Relaxed surfaces of NaMgFS (Pnma)

Miller indices refer to the conventional cell with roughly a = 5.7 Å, b = 4.7 Å, c = 10.6 Å. A slab's termination, or an adsorbate's site, needn't be the most stable one. Unless it was free, the lattice is the bulk crystal's, which may come from another functional.

A (001) slab (4 F, 4 Mg, 4 Na and 4 S atoms), relaxed in r2SCAN:
16
Lattice="4.6581 0 0 0 5.5068 0 0 0 23.7281" pbc="T T F"
S 3.494 5.009 7.422
Na 3.494 2.267 7.859
Mg 1.165 5.419 8.06
F 1.165 1.802 8.556
F 1.165 4.464 9.752
Na 3.494 4.836 10.289
Mg 1.165 2.631 10.425
S 3.494 1.977 10.829
S 1.165 3.53 12.9
Mg 3.494 2.876 13.303
Na 1.165 0.67 13.439
F 3.494 1.043 13.976
F 3.494 3.705 15.172
Mg 3.494 0.088 15.668
Na 1.165 3.239 15.869
S 1.165 0.497 16.306
